Relaxed structures: Si0.125Ge0.875/Si0.40625Ge0.59375 on Si0.375Ge0.625(001)

Each layer is strained to the substrate's lattice, and an alloy is one quasirandom cell.

A superlattice of the two layers (Ge70Si26), relaxed in r2SCAN:
96
Lattice="7.8743 0 0 0 7.8743 0 0 0 33.6101" pbc="T T T"
Si 0.023 0.011 0.733
Ge 0.002 3.926 0.703
Ge 3.935 3.956 0.675
Ge 3.914 7.855 0.721
Si 1.946 0.008 2.099
Ge 5.93 0.002 2.105
Ge 1.976 3.93 2.117
Ge 5.897 3.936 2.116
Ge 1.994 1.937 3.526
Ge 5.88 1.965 3.547
Ge 1.964 5.937 3.5
Ge 5.91 5.91 3.531
Ge 0.004 1.966 4.941
Si 3.933 1.962 4.937
Ge 3.931 5.914 4.938
Ge 0.006 5.909 4.952
Ge 3.937 0.029 6.343
Ge 3.932 3.91 6.338
Ge 0 0.008 6.375
Ge 0.005 3.929 6.371
Ge 1.978 0.011 7.786
Ge 5.896 0.01 7.784
Ge 1.974 3.927 7.791
Ge 5.901 3.928 7.79
Ge 1.993 1.966 9.232
Ge 5.883 1.961 9.237
Ge 1.969 5.909 9.2
Ge 5.907 5.914 9.206
Ge 0.005 1.938 10.649
Si 3.934 1.965 10.623
Ge 0.005 5.936 10.647
Ge 3.934 5.909 10.622
Ge 3.91 0.028 12.027
Ge -0.001 3.933 12.046
Ge 3.938 3.909 12.013
Si 0.027 0.004 12.06
Si 1.954 0.008 13.422
Ge 5.922 0.011 13.419
Ge 1.978 3.928 13.454
Ge 5.896 3.926 13.461
Ge 1.974 5.942 14.828
Ge 1.994 1.93 14.856
Ge 5.879 1.951 14.888
Ge 5.9 5.922 14.85
Ge 0.009 1.933 16.275
Si 3.927 1.952 16.277
Ge 0.003 5.94 16.263
Ge 3.933 5.922 16.283
Si 3.917 0.028 17.65
Si 3.934 3.91 17.609
Ge 0 3.94 17.651
Si 0.019 7.871 17.678
Si 1.976 0.001 18.995
Ge 5.898 0.023 19.027
Ge 2.006 3.937 19.023
Ge 5.865 3.912 19.038
Ge 1.973 1.932 20.407
Si 5.9 1.964 20.427
Ge 2.005 5.944 20.416
Ge 5.872 5.908 20.455
Ge 3.961 1.955 21.816
Ge 7.849 1.96 21.816
Ge 0.015 5.913 21.835
Si 3.924 5.917 21.837
Ge 3.908 3.959 23.212
Ge 3.94 7.849 23.241
Ge 7.87 0.003 23.279
Ge 0.028 3.933 23.25
Si 1.985 0.024 24.628
Si 1.982 3.912 24.632
Ge 5.893 3.968 24.64
Si 5.888 7.845 24.635
Ge 5.87 1.935 26.004
Si 2.005 1.965 25.976
Ge 1.999 5.909 25.982
Si 5.874 5.94 26.011
Ge 0.035 1.935 27.358
Si 3.905 1.963 27.383
Si 3.957 5.913 27.387
Ge 7.85 5.941 27.365
Si 3.911 0.003 28.722
Si 3.942 3.935 28.703
Ge 7.867 3.937 28.746
Si 0.027 0.001 28.768
Ge 5.895 0.026 30.101
Ge 5.868 3.911 30.143
Ge 2.004 3.95 30.108
Si 1.98 7.864 30.086
Ge 1.973 1.935 31.478
Si 5.902 1.952 31.517
Ge 2.003 5.943 31.518
Ge 5.876 5.922 31.542
Ge 7.858 1.934 32.903
Ge 3.955 1.951 32.895
Ge 0.01 5.941 32.938
Si 3.931 5.923 32.925
